Relaxed surfaces of AuPdRhIn2 (Cmmm)

Miller indices refer to the conventional cell with roughly a = 21.5 Å, b = 4.2 Å, c = 3.7 Å. A slab's termination, or an adsorbate's site, needn't be the most stable one. Unless it was free, the lattice is the bulk crystal's, which may come from another functional.

A (511) slab with CO added as an adsorbate (8 Au, 1 C, 16 In, 1 O, 8 Pd and 8 Rh atoms), relaxed in RPBE with the first 20 atoms held:
42
Lattice="5.7447 0 0 -2.2915 13.1734 0 0 0 21.6059" pbc="T T F"
Au 5.358 1.522 5.848
In 3.86 4.047 5.76
In 2.061 6.68 5.757
In 0.426 9.454 5.799
In -1.332 12.073 5.765
Au 2.493 1.471 5.869
Pd 3.281 9.332 6.025
Rh 0.95 4.162 6.15
Pd -0.804 6.814 6.086
Rh 1.622 11.944 6.129
In 1.265 2.6 8.332
In -0.342 5.214 8.318
Pd 0.923 7.849 8.319
Rh -0.684 10.487 8.321
Au 0 0 8.354
Au 2.872 0 8.354
Rh 4.137 2.686 8.387
Pd 2.53 5.324 8.389
In 3.795 7.96 8.39
In 2.188 10.573 8.376
Rh 2.571 9.068 10.592
Rh 1.889 1.221 10.748
In 3.122 3.774 10.711
Pd 0.249 3.866 10.737
Pd 4.314 6.404 10.744
In 1.465 6.518 10.747
In -0.299 9.187 10.745
In 4.827 1.174 10.805
Au 0.972 11.776 10.752
Au -1.869 11.745 10.874
Rh 0.54 7.819 12.917
Pd 2.407 5.186 13.024
Pd 4.15 2.695 13.07
Au 2.071 10.447 13.13
In 3.402 7.918 13.23
In 1.28 2.591 13.257
Rh 0.261 0.038 13.394
In -0.46 5.301 13.374
Au -0.777 10.476 13.37
In 0.807 13.092 13.364
C 0.156 0.085 15.236
O 0.091 0.107 16.398

A (511) slab (8 Au, 16 In, 8 Pd and 8 Rh atoms), relaxed in RPBE with the first 20 atoms held:
40
Lattice="5.7447 0 0 -2.2915 13.1734 0 0 0 21.6059" pbc="T T F"
Au 5.358 1.522 5.848
In 3.86 4.047 5.76
In 2.061 6.68 5.757
In 0.426 9.454 5.799
In -1.332 12.073 5.765
Au 2.493 1.471 5.869
Pd 3.281 9.332 6.025
Rh 0.95 4.162 6.15
Pd -0.804 6.814 6.086
Rh 1.622 11.944 6.129
In 1.265 2.6 8.332
In -0.342 5.214 8.318
Pd 0.923 7.849 8.319
Rh -0.684 10.487 8.321
Au 0 0 8.354
Au 2.872 0 8.354
Rh 4.137 2.686 8.387
Pd 2.53 5.324 8.389
In 3.795 7.96 8.39
In 2.188 10.573 8.376
Rh 2.54 9.056 10.618
In 3.076 3.764 10.724
Pd 4.277 6.406 10.737
In -0.299 9.174 10.741
Au -1.81 11.661 10.747
Rh 1.876 1.206 10.765
In 4.776 1.194 10.758
Pd 0.207 3.869 10.752
In 1.43 6.504 10.75
Au 1.027 11.769 10.781
Rh 0.451 7.779 12.912
Rh 0.048 0.038 12.993
Pd 2.271 5.13 13.023
Pd 4.017 2.638 13.098
In 3.311 7.922 13.229
Au 2.053 10.504 13.194
In 1.133 2.52 13.305
Au -0.832 10.526 13.325
In -0.601 5.262 13.368
In 0.686 13.098 13.422
